Relaxed surfaces of CrIn3O6 (Ia-3)

Miller indices refer to the conventional cell with roughly a = 9.9 Å. A slab's termination, or an adsorbate's site, needn't be the most stable one. Unless it was free, the lattice is the bulk crystal's, which may come from another functional.

A (111) slab (16 Cr, 48 In and 96 O atoms), relaxed in r2SCAN+rVV10+U:
160
Lattice="14.0227 0 0 7.0114 12.144 0 0 0 24.9243" pbc="T T F"
O 15.971 5.137 7.178
O 5.094 5.191 7.178
O 17.497 7.888 7.178
O 3.725 2.075 7.455
O 13.957 7.881 7.455
O 6.857 8.26 7.455
O 10.72 8.019 7.607
O 8.596 10.995 7.607
O 12.235 11.346 7.607
O 6.734 1.863 7.703
O 12.269 5.381 7.703
O 19.56 10.972 7.703
In 3.309 0.1 7.936
In 8.776 8.888 7.936
In 12.455 9.228 7.936
In 2.068 3.246 8.064
Cr 3.506 6.072 8.1
In 6.672 6.24 8.064
In 15.799 8.73 8.064
In 5.255 3.327 8.222
In 14.277 5.93 8.222
In 19.031 8.959 8.222
Cr 6.936 0.008 8.265
Cr 10.562 6.133 8.265
Cr 7.042 12.075 8.265
In 8.413 2.843 8.449
In 12.278 3.436 8.449
In 17.871 11.937 8.449
O 8.959 0.698 8.512
O 12.444 1.338 8.512
O 10.148 4.036 8.512
O 1.459 1.25 8.668
O 8.705 6.711 8.668
O 14.375 10.255 8.668
O 14.301 3.843 9.073
O 7.049 4.391 9.073
O 17.212 9.981 9.073
O 3.541 4.322 9.191
O 15.996 6.917 9.191
O 5.004 6.977 9.191
O 12.022 9.199 10.017
O 8.966 9.277 10.017
O 10.562 11.884 10.017
O 6.776 0.21 10.169
O 10.817 6.171 10.169
O 6.947 11.835 10.169
O 5.523 2.791 10.502
O 13.679 5.966 10.502
O 19.361 9.459 10.502
O 8.571 2.771 10.588
O 12.137 3.335 10.588
O 17.854 12.109 10.588
In 8.812 0.695 10.848
In 1.768 0.754 10.8
In 12.52 1.212 10.848
In 10.218 4.165 10.848
In 8.98 7.226 10.8
In 13.792 10.236 10.8
Cr 6.984 4.038 11.048
Cr 14.028 4.077 11.048
Cr 10.517 10.12 11.01
Cr 17.551 10.101 11.048
In 5.012 0.887 11.217
In 3.791 3.916 11.22
In 15.518 6.903 11.22
In 5.23 7.397 11.22
In 12.284 7.36 11.217
In 7.243 9.969 11.217
O 15.862 4.749 11.518
O 5.485 5.29 11.518
O 17.216 8.177 11.518
O 14.339 2.115 11.562
O 8.527 5.288 11.562
O 15.697 10.813 11.562
O 3.185 1.884 11.871
O 7.293 7.889 11.871
O 14.061 8.444 11.871
O 10.487 8.326 11.998
O 8.979 11.043 11.998
O 12.086 10.99 11.998
O 12.055 1.101 12.927
O 8.949 1.154 12.927
O 10.548 3.817 12.927
O 6.973 3.701 13.053
O 13.741 4.255 13.053
O 17.849 10.26 13.053
O 5.337 1.331 13.362
O 3.818 3.967 13.406
O 12.507 6.856 13.362
O 15.549 6.854 13.406
O 5.172 7.395 13.406
O 6.695 10.029 13.362
In 13.791 2.174 13.707
In 15.804 4.746 13.704
In 8.75 4.784 13.707
In 5.516 5.241 13.704
In 17.243 8.228 13.704
In 16.022 11.257 13.707
Cr 3.483 2.043 13.877
Cr 10.517 2.024 13.914
Cr 7.006 8.067 13.877
Cr 14.05 8.106 13.877
In 7.243 1.908 14.124
In 12.054 4.918 14.124
In 10.816 7.979 14.076
In 8.514 10.932 14.076
In 12.222 11.449 14.076
In 19.266 11.39 14.124
O 3.18 0.035 14.336
O 8.897 8.809 14.336
O 12.463 9.373 14.336
O 1.673 2.685 14.423
O 7.356 6.179 14.423
O 15.511 9.353 14.423
O 14.087 0.309 14.755
O 10.218 5.973 14.755
O 14.258 11.934 14.755
O 10.472 0.26 14.907
O 9.012 2.945 14.907
O 12.068 2.867 14.907
O 5.039 5.228 15.733
O 16.031 5.167 15.733
O 17.493 7.822 15.733
O 3.822 2.163 15.851
O 13.985 7.753 15.851
O 6.733 8.301 15.851
O 6.658 1.889 16.257
O 12.329 5.433 16.257
O 19.575 10.894 16.257
O 10.886 8.108 16.412
O 8.59 10.807 16.412
O 12.075 11.446 16.412
In 3.163 0.207 16.475
In 8.756 8.708 16.475
In 12.621 9.301 16.475
Cr 13.992 0.07 16.66
In 2.003 3.185 16.703
Cr 10.472 6.011 16.66
In 6.758 6.214 16.703
In 15.779 8.817 16.703
Cr 14.098 12.136 16.66
Cr 3.506 6.072 16.825
In 5.235 3.414 16.86
In 14.362 5.904 16.86
In 18.966 8.898 16.86
In 8.579 2.915 16.988
In 12.258 3.256 16.988
In 17.725 12.044 16.988
O 1.475 1.172 17.222
O 8.765 6.763 17.222
O 14.3 10.281 17.222
O 8.799 0.798 17.317
O 12.438 1.149 17.317
O 10.314 4.125 17.317
O 14.176 3.884 17.469
O 7.077 4.263 17.469
O 17.309 10.069 17.469
O 3.537 4.256 17.746
O 5.063 7.007 17.746
O 15.94 6.953 17.746

A (111) slab (24 Cr, 72 In and 144 O atoms), relaxed in r2SCAN+rVV10+U with the first 104 atoms held:
240
Lattice="14.0227 0 0 7.0114 12.144 0 0 0 30.649" pbc="T T F"
O 15.86 4.778 11.504
O 5.46 5.275 11.504
O 17.242 8.163 11.504
O 14.344 2.112 11.561
O 8.528 5.295 11.561
O 15.691 10.81 11.561
O 3.184 1.879 11.891
O 7.298 7.89 11.891
O 14.058 8.447 11.891
O 10.482 8.349 12.03
O 9.001 11.036 12.03
O 12.068 10.975 12.03
O 12.033 1.108 12.895
O 8.966 1.169 12.895
O 10.552 3.795 12.895
O 6.976 3.697 13.033
O 13.736 4.254 13.033
O 17.85 10.265 13.033
O 5.343 1.334 13.363
O 3.792 3.981 13.42
O 12.507 6.849 13.363
O 15.574 6.869 13.42
O 5.174 7.366 13.42
O 6.69 10.032 13.363
In 13.774 2.168 13.69
In 8.764 4.773 13.69
In 15.776 4.773 13.69
In 5.507 5.204 13.69
In 17.279 8.24 13.69
In 16.024 11.276 13.69
Cr 3.506 2.024 13.893
Cr 10.517 2.024 13.893
Cr 7.011 8.096 13.893
Cr 14.023 8.096 13.893
In 7.26 1.88 14.097
In 12.021 4.916 14.097
In 10.766 7.952 14.097
In 8.515 10.988 14.097
In 12.27 11.419 14.097
In 19.281 11.419 14.097
O 3.219 0.067 14.367
O 1.668 2.714 14.424
O 7.333 6.16 14.424
O 8.849 8.826 14.367
O 12.472 9.323 14.367
O 15.539 9.343 14.424
O 14.058 0.351 14.753
O 10.195 5.927 14.753
O 14.309 11.938 14.753
O 10.482 0.253 14.892
O 9.001 2.94 14.892
O 12.068 2.879 14.892
O 5.022 5.156 15.757
O 15.977 5.217 15.757
O 17.563 7.843 15.757
O 3.827 2.169 15.896
O 13.988 7.745 15.896
O 6.725 8.302 15.896
O 6.69 1.936 16.225
O 12.355 5.382 16.225
O 19.518 10.897 16.225
O 10.804 8.029 16.282
O 8.562 10.917 16.282
O 12.185 11.414 16.282
In 3.257 0.144 16.552
In 2.002 3.18 16.552
In 6.762 6.216 16.552
In 8.764 8.821 16.552
In 15.776 8.821 16.552
In 12.519 9.252 16.552
Cr 0 0 16.756
Cr 7.011 0 16.756
Cr 3.506 6.072 16.756
Cr 10.517 6.072 16.756
In 8.515 2.892 16.959
In 5.259 3.323 16.959
In 12.27 3.323 16.959
In 14.272 5.928 16.959
In 19.032 8.964 16.959
In 17.777 12 16.959
O 8.849 0.73 17.229
O 12.472 1.227 17.229
O 10.23 4.115 17.229
O 1.516 1.247 17.286
O 8.679 6.762 17.286
O 14.344 10.208 17.286
O 14.309 3.842 17.616
O 7.046 4.399 17.616
O 17.207 9.975 17.616
O 3.471 4.301 17.754
O 5.057 6.927 17.754
O 16.012 6.988 17.754
O 12.033 9.204 18.62
O 8.966 9.265 18.62
O 10.552 11.891 18.62
O 6.725 0.206 18.758
O 10.839 6.217 18.758
O 6.976 11.793 18.758
O 5.495 2.801 19.088
O 8.562 2.821 19.145
O 12.185 3.318 19.145
O 13.701 5.984 19.088
O 19.366 9.43 19.088
O 17.815 12.077 19.145
O 15.971 5.142 7.177
O 5.09 5.189 7.177
O 17.501 7.886 7.177
O 3.721 2.073 7.448
O 13.958 7.885 7.448
O 6.861 8.258 7.448
O 10.719 8.023 7.617
O 8.6 10.994 7.617
O 12.233 11.343 7.617
O 6.728 1.856 7.703
O 12.266 5.389 7.703
O 19.568 10.971 7.703
In 3.311 0.102 7.949
In 8.774 8.888 7.949
In 12.455 9.226 7.949
In 2.066 3.246 8.058
Cr 3.506 6.072 8.1
In 6.673 6.239 8.058
In 15.801 8.731 8.058
In 5.25 3.324 8.222
In 14.276 5.936 8.222
In 19.037 8.957 8.222
Cr 6.93 0.003 8.271
Cr 10.56 6.141 8.271
Cr 7.05 12.073 8.271
In 8.41 2.841 8.437
In 12.278 3.44 8.437
In 17.874 11.934 8.437
O 8.959 0.695 8.506
O 12.447 1.34 8.506
O 10.145 4.038 8.506
O 1.463 1.25 8.679
O 8.703 6.714 8.679
O 14.374 10.252 8.679
O 14.3 3.849 9.063
O 7.045 4.388 9.063
O 17.217 9.979 9.063
O 3.536 4.317 9.19
O 15.993 6.923 9.19
O 5.011 6.976 9.19
O 12.021 9.195 10.031
O 8.964 9.28 10.031
O 10.566 11.885 10.031
O 6.77 0.206 10.176
O 10.816 6.178 10.176
O 6.953 11.832 10.176
O 5.514 2.785 10.501
O 13.677 5.976 10.501
O 19.371 9.455 10.501
O 8.564 2.772 10.573
O 12.142 3.342 10.573
O 17.857 12.102 10.573
In 1.772 0.744 10.814
In 8.817 0.691 10.83
In 12.521 1.218 10.83
In 10.213 4.163 10.83
In 8.986 7.235 10.814
In 13.781 10.237 10.814
Cr 6.978 4.034 11.036
Cr 14.028 4.084 11.036
Cr 10.517 10.12 11.034
Cr 17.557 10.098 11.036
In 5.012 0.88 11.236
In 3.774 3.906 11.22
In 15.518 6.923 11.22
In 5.247 7.387 11.22
In 12.279 7.363 11.236
In 7.249 9.973 11.236
In 1.744 0.733 19.413
In 8.776 0.708 19.429
In 12.527 1.174 19.429
In 10.248 4.19 19.429
In 9.01 7.216 19.413
In 13.785 10.267 19.413
Cr 14.018 4.012 19.613
Cr 7.045 4.062 19.613
Cr 10.517 10.12 19.615
Cr 17.5 10.142 19.613
In 5.036 0.861 19.835
In 3.809 3.933 19.819
In 15.524 6.878 19.819
In 5.206 7.405 19.819
In 12.25 7.352 19.835
In 7.253 10.003 19.835
O 14.368 2.12 20.148
O 15.904 4.754 20.076
O 5.459 5.324 20.076
O 8.508 5.311 20.148
O 17.2 8.138 20.076
O 15.686 10.785 20.148
O 3.207 1.918 20.472
O 7.252 7.89 20.472
O 14.081 8.408 20.472
O 10.468 8.355 20.618
O 9.013 11.045 20.618
O 12.07 10.96 20.618
O 9.012 1.12 21.459
O 12.052 1.173 21.459
O 10.487 3.779 21.459
O 6.977 3.708 21.586
O 13.745 4.247 21.586
O 17.84 10.261 21.586
O 5.32 1.382 21.971
O 12.56 6.846 21.971
O 6.66 9.988 21.971
O 3.878 4.058 22.143
O 15.598 6.757 22.143
O 5.064 7.401 22.143
In 15.767 4.656 22.212
In 5.613 5.255 22.212
In 17.183 8.306 22.212
Cr 3.462 1.955 22.378
In 13.769 2.16 22.427
In 8.773 4.772 22.427
Cr 7.093 8.093 22.378
Cr 13.985 8.168 22.378
In 16.02 11.283 22.427
In 7.35 1.857 22.591
Cr 10.517 2.024 22.55
In 11.956 4.85 22.591
In 19.256 11.509 22.591
In 10.712 7.995 22.7
In 8.579 11.014 22.7
In 12.26 11.352 22.7
O 1.757 2.707 22.947
O 7.294 6.24 22.947
O 15.489 9.269 22.947
O 3.304 0.073 23.032
O 8.801 8.897 23.032
O 12.434 9.246 23.032
O 14.088 0.211 23.201
O 10.302 6.023 23.201
O 14.173 11.982 23.201
O 10.544 0.21 23.472
O 8.933 2.907 23.472
O 12.074 2.955 23.472
